Relaxed point defects in Ta3B2 (P4/mbm)

Each is one defect in a periodic cell, named by the atoms that it adds and removes. Nearby atoms may have rearranged, and its site needn't be the most stable one. Unless it was free, the lattice is the bulk crystal's, which may come from another functional.

One interstitial Ne atom (B32NeTa48), relaxed in r2SCAN with the lattice free:
81
Lattice="-6.2114 -6.2114 -6.6072 -6.2165 6.2165 -6.6072 6.2114 6.2114 -6.6072" pbc="T T T"
B -6.881 3.791 -16.526
B -3.779 5.541 -16.482
Ta -7.294 2.024 -14.881
Ta -5.098 4.222 -14.872
Ta -1.997 5.082 -14.837
Ta -4.238 7.322 -14.838
B -8.666 0.652 -13.607
B -2.44 0.673 -13.213
B -5.493 2.449 -13.235
Ta -3.109 3.104 -13.217
B -6.87 3.826 -13.235
B -0.678 3.78 -13.212
B -3.764 5.554 -13.212
Ta -6.215 6.211 -13.217
B -2.433 6.886 -13.193
Ta -3.106 9.324 -13.21
B -0.67 10.002 -13.206
Ta -8.135 -1.371 -11.563
Ta -2.014 -1.105 -11.563
Ne -8.587 0.731 -11.563
Ta -4.196 1.1 -11.563
Ta -10.689 1.185 -11.563
Ta -1.144 2.017 -11.563
Ta -7.076 2.243 -11.563
Ta 1.09 4.214 -11.563
Ta -5.053 4.266 -11.563
Ta -2.002 5.118 -11.563
Ta -4.201 7.317 -11.563
Ta -1.091 8.229 -11.563
Ta 1.105 10.424 -11.563
B -6.868 -2.467 -9.898
B -3.787 -0.674 -9.914
Ta -6.214 -0.008 -9.914
Ta -0.025 0 -9.905
B -2.44 0.673 -9.913
B -5.493 2.449 -9.89
B 0.642 2.446 -9.898
Ta -3.109 3.104 -9.909
Ta 3.101 3.1 -9.914
B -6.87 3.826 -9.89
B -0.678 3.78 -9.913
B 2.435 5.527 -9.914
B -3.764 5.554 -9.913
Ta -6.215 6.211 -9.908
Ta 0.005 6.213 -9.915
B -2.433 6.886 -9.933
B 0.683 8.649 -9.919
Ta -3.106 9.324 -9.915
B -8.666 0.652 -9.518
Ta -7.317 -4.214 -8.259
Ta -5.108 -2.005 -8.259
Ta -2.009 -1.104 -8.265
Ta -4.206 1.094 -8.254
Ta -1.106 1.997 -8.259
Ta -5.098 4.222 -8.253
Ta 1.104 4.206 -8.259
Ta -1.997 5.082 -8.288
Ta 4.203 5.108 -8.253
Ta -4.238 7.322 -8.287
Ta 2.005 7.305 -8.264
Ta -7.294 2.024 -8.244
B -5.57 -3.765 -6.62
Ta -3.11 -3.112 -6.604
B -3.776 -0.684 -6.604
Ta -6.206 0.002 -6.603
B -2.43 0.663 -6.605
B -5.528 2.438 -6.599
B 0.678 2.425 -6.605
Ta -3.103 3.078 -6.613
B -0.657 3.744 -6.62
B -3.779 5.541 -6.643
B 2.425 5.538 -6.603
Ta -0.003 6.204 -6.604
Ta 6.187 6.211 -6.613
Ta -2.003 -1.093 -4.955
Ta -4.208 1.089 -4.955
Ta -1.086 1.958 -4.955
Ta 1.111 4.192 -4.955
B -2.43 0.663 -3.305
B 0.678 2.425 -3.306
Ta -3.103 3.078 -3.298
